Relaxed point defects in MgSnSb2 (I-42d)

Each is one defect in a periodic cell, named by the atoms that it adds and removes. Nearby atoms may have rearranged, and its site needn't be the most stable one. Unless it was free, the lattice is the bulk crystal's, which may come from another functional.

Mg in place of one Sb atom (Mg13Sb23Sn12, charge -1), relaxed in r2SCAN+rVV10:
48
Lattice="3.269 -9.8071 -6.4214 3.269 9.8071 -6.4214 9.8071 -3.269 6.4214" pbc="T T T"
Mg 6.539 -3.112 -9.851
Mg 6.717 0.145 -9.664
Mg 6.418 3.291 -9.558
Sb 4.942 -4.79 -8.271
Sb 8.221 -1.666 -8.005
Sb 4.846 1.53 -7.934
Sn 6.116 -6.733 -6.519
Mg 9.78 -3.447 -6.398
Sn 13.155 -0.065 -6.398
Sn 6.54 -0.11 -6.276
Mg 3.997 -8.84 -6.075
Sb 15.007 -4.528 -5.246
Sb 7.966 -5.112 -4.983
Sb 4.79 -1.714 -4.756
Sb 11.417 -1.686 -4.844
Sb 8.184 1.645 -4.806
Sb 4.946 4.941 -4.847
Sn 6.418 -9.554 -3.36
Mg 9.708 -6.598 -3.312
Sn 6.546 -3.378 -3.288
Sn 13.11 -3.383 -3.346
Mg 3.194 -0.004 -3.164
Mg 9.823 -0.018 -3.229
Sn 6.527 3.277 -3.197
Sb 11.418 -4.987 -1.712
Sb 8.147 -1.682 -1.673
Sb 8.243 -8.271 -1.594
Sb 4.973 -5.008 -1.603
Sb 11.453 1.641 -1.637
Sb 4.82 1.687 -1.628
Sb 8.242 4.886 -1.621
Sb 11.694 -11.457 -1.499
Sb 1.618 -1.492 -1.31
Mg 13.108 -6.593 -0.126
Sn 9.838 -3.286 -0.071
Mg 6.428 -0.055 -0.123
Mg 6.666 -6.61 0.018
Sn 3.391 -3.267 0.019
Mg 13.053 0.071 0.03
Sn 9.857 3.277 0.071
Sb 8.056 1.589 1.466
Sb 11.478 -8.124 1.63
Sb 8.203 -4.867 1.633
Sb 11.434 -1.624 1.575
Sb 4.922 -1.578 1.697
Sn 9.739 0.078 3.109
Sn 9.87 -6.423 3.331
Mg 6.636 -3.192 3.301

Mg in place of one Sb atom (Mg13Sb23Sn12, charge -3), relaxed in r2SCAN+rVV10:
48
Lattice="3.269 -9.8071 -6.4214 3.269 9.8071 -6.4214 9.8071 -3.269 6.4214" pbc="T T T"
Sn 9.397 -0.172 -9.982
Mg 6.475 -3.189 -9.86
Mg 6.399 3.016 -9.822
Sb 4.817 -4.823 -8.274
Sb 8.081 -1.806 -8.011
Sb 4.817 1.528 -8.009
Sn 6.159 -6.723 -6.654
Mg 9.832 -3.325 -6.412
Sn 6.482 -0.099 -6.416
Mg 4.102 -8.776 -5.562
Sb 14.858 -4.63 -5.097
Sb 7.968 -5.029 -5.019
Sb 8.2 1.586 -4.903
Sb 4.951 4.949 -4.918
Sb 4.736 -1.668 -4.795
Sb 11.474 -1.648 -4.832
Mg 6.124 -7.001 -3.671
Mg 9.6 -6.662 -3.29
Sn 6.418 -3.381 -3.276
Sn 13.048 -3.41 -3.274
Sn 6.56 3.264 -3.306
Mg 9.798 -0.043 -3.242
Mg 3.109 -0.007 -3.136
Sb 7.984 -8.493 -1.825
Sb 4.818 -5.139 -1.682
Sb 11.31 -5.034 -1.687
Sb 8.069 -1.681 -1.671
Sb 4.873 1.673 -1.706
Sb 11.453 1.659 -1.66
Sb 8.212 4.87 -1.623
Sb 11.857 -11.737 -1.305
Sb 1.431 -1.232 -1.171
Sn 9.955 -9.868 -0.093
Mg 6.633 -6.671 -0.149
Mg 13.012 -6.63 -0.057
Sn 9.761 -3.301 -0.067
Sn 3.33 -3.168 -0.116
Mg 6.388 -0.05 -0.031
Mg 13.068 0.025 -0.033
Sn 9.856 3.265 0.036
Sb 11.407 -1.628 1.53
Sb 8.087 1.597 1.544
Sb 8.142 -4.967 1.554
Sb 11.425 -8.132 1.711
Sb 4.962 -1.732 1.731
Sn 9.67 -0.099 3.19
Sn 9.899 -6.344 3.349
Mg 6.74 -3.283 3.339

Mg in place of one Sb atom (Mg13Sb23Sn12, charge +2, atomic moments summing to 0.5 μB), relaxed in r2SCAN+rVV10:
48
Lattice="3.269 -9.8071 -6.4214 3.269 9.8071 -6.4214 9.8071 -3.269 6.4214" pbc="T T T"
Mg 6.804 0.019 -9.631
Mg 6.631 -3.312 -9.531
Mg 6.282 3.605 -9.444
Sb 4.964 -4.935 -8.015
Sb 5.005 1.523 -8.024
Sb 8.341 -1.694 -7.889
Mg 3.358 3.311 -6.401
Sn 6.114 -6.925 -6.3
Mg 9.832 -3.548 -6.27
Sn 6.637 -0.101 -6.239
Sb 7.887 -5.104 -4.939
Sb 11.383 -1.619 -4.872
Sb 14.791 -4.857 -4.792
Sb 4.832 -1.661 -4.773
Sb 8.191 1.715 -4.766
Sb 4.954 4.955 -4.804
Mg 9.782 -6.473 -3.351
Sn 6.41 -9.622 -3.343
Sn 6.559 -3.293 -3.254
Sn 13 -3.26 -3.253
Mg 9.816 0.036 -3.22
Mg 3.359 0.122 -3.212
Sn 6.531 3.314 -3.135
Sb 11.493 -11.344 -1.684
Sb 8.169 -8.12 -1.712
Sb 11.409 -4.926 -1.653
Sb 8.189 -1.629 -1.657
Sb 11.6 1.612 -1.7
Sb 4.966 -4.895 -1.566
Sb 1.757 -1.588 -1.63
Sb 8.277 4.959 -1.621
Sb 4.883 1.701 -1.508
Sn 9.758 -9.812 -0.093
Mg 13.134 -6.526 -0.116
Mg 6.571 0.02 -0.071
Sn 9.922 3.22 -0.134
Mg 6.609 -6.554 -0.001
Sn 3.341 -3.223 0.026
Sn 9.834 -3.231 -0.04
Sb 11.413 -8.114 1.456
Sb 8.215 1.714 1.511
Sb 8.168 -4.829 1.58
Sb 11.488 -1.601 1.564
Sb 4.884 -1.494 1.627
Sn 9.867 0.109 3.126
Sn 9.867 -6.431 3.155
Mg 6.56 -3.165 3.173
Mg 9.813 -3.239 6.228

Mg in place of one Sb atom (Mg13Sb23Sn12, charge -2, atomic moments summing to 0.3 μB), relaxed in r2SCAN+rVV10:
48
Lattice="3.269 -9.8071 -6.4214 3.269 9.8071 -6.4214 9.8071 -3.269 6.4214" pbc="T T T"
Mg 6.477 -3.195 -9.867
Sn 9.326 -0.147 -9.931
Mg 6.374 3.124 -9.782
Sb 4.829 -4.824 -8.266
Sb 8.073 -1.823 -7.992
Sb 4.849 1.518 -8.047
Sn 6.165 -6.691 -6.62
Mg 9.876 -3.314 -6.427
Sn 6.48 -0.106 -6.411
Mg 4.159 -8.901 -5.661
Sb 14.833 -4.646 -5.086
Sb 8.017 -5.005 -5.034
Sb 8.17 1.589 -4.885
Sb 4.946 4.937 -4.919
Sb 4.74 -1.669 -4.787
Sb 11.466 -1.628 -4.828
Mg 6.242 -6.943 -3.629
Mg 9.625 -6.656 -3.292
Sn 6.456 -3.363 -3.293
Sn 13.034 -3.399 -3.285
Sn 6.525 3.254 -3.288
Mg 9.762 -0.049 -3.235
Mg 3.105 -0.019 -3.146
Sb 7.987 -8.488 -1.818
Sb 4.872 -5.143 -1.706
Sb 11.309 -5.014 -1.689
Sb 11.448 1.611 -1.654
Sb 4.846 1.656 -1.674
Sb 8.058 -1.674 -1.642
Sb 8.21 4.851 -1.636
Sb 11.863 -11.738 -1.279
Sb 1.426 -1.332 -1.257
Sn 9.946 -9.884 -0.096
Mg 6.632 -6.683 -0.117
Mg 13.028 -6.592 -0.085
Sn 9.766 -3.292 -0.058
Sn 3.323 -3.192 -0.127
Mg 6.388 -0.037 -0.001
Mg 13.095 -0.006 -0.04
Sn 9.863 3.249 0.015
Sb 11.415 -1.631 1.538
Sb 11.402 -8.092 1.646
Sb 8.113 -4.927 1.563
Sb 8.112 1.597 1.553
Sb 4.896 -1.691 1.745
Sn 9.689 -0.1 3.205
Sn 9.829 -6.388 3.315
Mg 6.705 -3.25 3.36

Sn in place of one Mg atom (Mg23Sb48Sn25, charge +2), relaxed in r2SCAN+rVV10:
96
Lattice="-9.8071 -9.8071 -6.4214 9.8071 -9.8071 -6.4214 6.5381 -6.5381 12.8428" pbc="T T T"
Sb 1.638 -17.941 -11.199
Mg -0.074 -16.304 -9.595
Sb -1.636 -17.954 -7.987
Sb 1.647 -14.734 -8.031
Sn 6.521 -13.089 -6.491
Sn 0.006 -19.603 -6.387
Mg -3.296 -16.312 -6.409
Mg 3.284 -16.33 -6.407
Sn 0.003 -13.087 -6.424
Mg 3.246 -9.814 -6.419
Sb 4.888 -21.264 -4.8
Sb 1.664 -17.971 -4.806
Sb -1.638 -14.711 -4.819
Sb 4.927 -14.683 -4.804
Sb 8.168 -11.479 -4.779
Sb -4.87 -11.429 -4.817
Sb 1.638 -11.449 -4.819
Sb -1.629 -8.164 -4.807
Sb 4.87 -8.175 -4.813
Mg 3.281 -19.61 -3.201
Sn 6.553 -16.351 -3.209
Sn 0.012 -16.335 -3.212
Mg -3.253 -13.086 -3.204
Mg 3.269 -13.067 -3.219
Mg 9.879 -13.111 -3.17
Sn -6.527 -9.866 -3.177
Sn 0.005 -9.809 -3.209
Sn 6.528 -9.746 -3.179
Mg -3.278 -6.566 -3.214
Mg 3.248 -6.526 -3.199
Sb 1.662 -21.264 -1.617
Sb -1.609 -17.998 -1.624
Sb 4.904 -17.978 -1.606
Sb -4.905 -14.705 -1.619
Sb 1.646 -14.695 -1.614
Sb 8.173 -14.695 -1.608
Sb -1.63 -11.451 -1.611
Sb 4.925 -11.461 -1.619
Sb 11.44 -11.459 -1.559
Sb -4.921 -8.169 -1.6
Sb 1.645 -8.175 -1.61
Sb -1.625 -4.937 -1.611
Sb 4.875 -4.878 -1.616
Mg 0.021 -19.619 -0.012
Mg 6.539 -19.589 -0.006
Sn 3.267 -16.335 0.001
Sn 9.823 -16.338 -0.003
Mg 0.022 -13.063 -0.02
Mg 6.55 -13.075 0.002
Sn -3.276 -9.829 -0.003
Sn 3.288 -9.807 -0.007
Mg 0.009 -6.567 -0.005
Sn -0.001 0.001 0.001
Sn 3.26 -22.863 0.066
Sn 3.276 -3.284 0.072
Sb 4.915 -21.208 1.613
Sb 1.617 -17.977 1.601
Sb 8.16 -17.959 1.598
Sb -1.618 -14.724 1.558
Sb 4.925 -14.713 1.597
Sb 11.458 -14.708 1.621
Sb 1.639 -11.439 1.592
Sb 8.166 -11.444 1.612
Sb -1.637 -8.181 1.589
Sb 4.924 -8.176 1.6
Sb 1.619 -4.939 1.614
Sn 3.263 -19.577 3.228
Sn 9.783 -19.623 3.186
Mg 13.042 -16.424 3.174
Mg 0.035 -16.276 3.174
Mg 6.54 -16.334 3.217
Sn -3.207 -13.071 3.179
Sn 3.296 -13.058 3.19
Sn 9.802 -13.085 3.22
Mg 0.011 -9.801 3.183
Mg 6.543 -9.807 3.21
Sn 3.281 -6.564 3.22
Sb -1.599 -17.984 4.776
Sb 4.919 -17.963 4.823
Sb 11.404 -17.973 4.803
Sb 1.682 -14.727 4.797
Sb 8.17 -14.713 4.831
Sb 14.673 -14.706 4.775
Sb -1.636 -11.415 4.808
Sb 4.908 -11.423 4.814
Sb 1.628 -8.191 4.816
Sn 0.023 -13.077 6.345
Mg 3.302 -16.333 6.427
Sn 6.536 -13.059 6.427
Mg 3.241 -9.843 6.409
Sn 6.544 -6.553 6.381
Mg 3.288 -3.295 6.439
Sb 1.617 -11.483 8.034
Sb 8.194 -11.42 8.026
Sb 4.883 -8.175 7.981
Sn 6.482 -9.817 9.599

Mg in place of one Sn atom (Mg25Sb48Sn23, charge -2), relaxed in r2SCAN+rVV10:
96
Lattice="-9.8071 -9.8071 -6.4214 9.8071 -9.8071 -6.4214 6.5381 -6.5381 12.8428" pbc="T T T"
Sb 1.621 -17.994 -11.186
Mg -0.097 -16.374 -9.607
Sb 1.626 -14.772 -8.023
Mg -3.235 -16.359 -6.472
Mg 3.262 -16.388 -6.357
Sn -0.012 -13.117 -6.421
Sn 6.561 -13.049 -6.392
Mg 3.252 -9.834 -6.421
Mg 9.795 -9.802 -6.384
Sb 1.612 -18.002 -4.861
Sb 4.861 -8.175 -4.855
Sb 4.85 -21.257 -4.82
Sb -1.641 -14.738 -4.793
Sb 4.903 -14.703 -4.826
Sb 1.633 -11.475 -4.816
Sb -4.873 -11.447 -4.85
Sb 8.182 -11.425 -4.759
Sb -1.657 -8.18 -4.802
Mg 3.247 -19.53 -3.242
Sn 0.078 -16.368 -3.235
Sn 6.547 -16.325 -3.199
Mg -3.277 -13.096 -3.221
Mg 3.274 -13.088 -3.194
Mg 9.896 -13.058 -3.187
Sn -6.551 -9.894 -3.189
Sn -0.004 -9.829 -3.209
Sn 6.542 -9.717 -3.19
Mg -3.289 -6.55 -3.191
Mg 3.263 -6.543 -3.225
Sb 4.927 -17.986 -1.59
Sb 1.62 -14.684 -1.579
Sb 8.177 -14.667 -1.605
Sb -1.647 -11.465 -1.597
Sb 4.917 -11.442 -1.635
Sb 11.426 -11.427 -1.567
Sb -4.93 -8.181 -1.619
Sb 1.634 -8.179 -1.612
Sb 8.181 -8.194 -1.564
Sb -1.645 -4.911 -1.601
Sb 4.892 -4.919 -1.608
Mg 13.028 -13.079 -0.056
Mg 6.556 -19.612 -0.002
Sn 3.258 -16.35 -0.002
Sn 9.808 -16.325 0.003
Mg -0.004 -13.071 0.023
Mg 6.543 -13.038 0.043
Sn -3.299 -9.816 0
Sn 3.294 -9.812 -0.004
Mg 9.801 -9.813 -0.004
Mg -0.014 -6.563 -0.014
Sn 3.265 -3.273 -0.007
Sb 4.908 -21.239 1.569
Sb 1.606 -17.993 1.595
Sb 8.174 -17.983 1.61
Sb -1.642 -14.725 1.599
Sb 4.902 -14.716 1.595
Sb 11.435 -14.697 1.628
Sb 1.628 -11.427 1.612
Sb 8.185 -11.434 1.56
Sb -1.64 -8.186 1.606
Sb 4.95 -8.187 1.604
Sb 1.62 -4.936 1.577
Sn 3.259 -19.626 3.199
Sn 9.789 -19.64 3.233
Mg -0.015 -16.357 3.207
Mg 6.53 -16.348 3.202
Mg 13.061 -16.341 3.208
Sn -3.298 -13.084 3.198
Sn 3.263 -13.083 3.215
Sn 9.719 -13.065 3.188
Mg 6.555 -9.91 3.183
Mg -0.008 -9.809 3.22
Sn 3.282 -6.555 3.193
Sb 4.913 -17.993 4.799
Sb 11.44 -17.985 4.816
Sb 8.161 -14.753 4.834
Sb 1.623 -14.733 4.816
Sb 14.701 -14.728 4.829
Sb -1.64 -11.456 4.809
Sb 4.869 -11.435 4.845
Sb 11.429 -11.436 4.755
Sb 1.629 -8.177 4.816
Sb 8.183 -8.198 4.759
Sb 4.899 -4.911 4.822
Mg 3.285 -16.357 6.4
Sn -0.026 -13.109 6.439
Sn 6.525 -13.094 6.421
Sn 13.04 -13.058 6.399
Mg 3.242 -9.807 6.441
Mg 9.804 -9.82 6.379
Sn 6.556 -6.573 6.387
Sb 1.626 -11.458 8.03
Sb 8.175 -11.444 8.013
Sb 4.89 -8.168 8.024
Sn 6.533 -9.812 9.63
Sb 8.15 -8.157 11.247
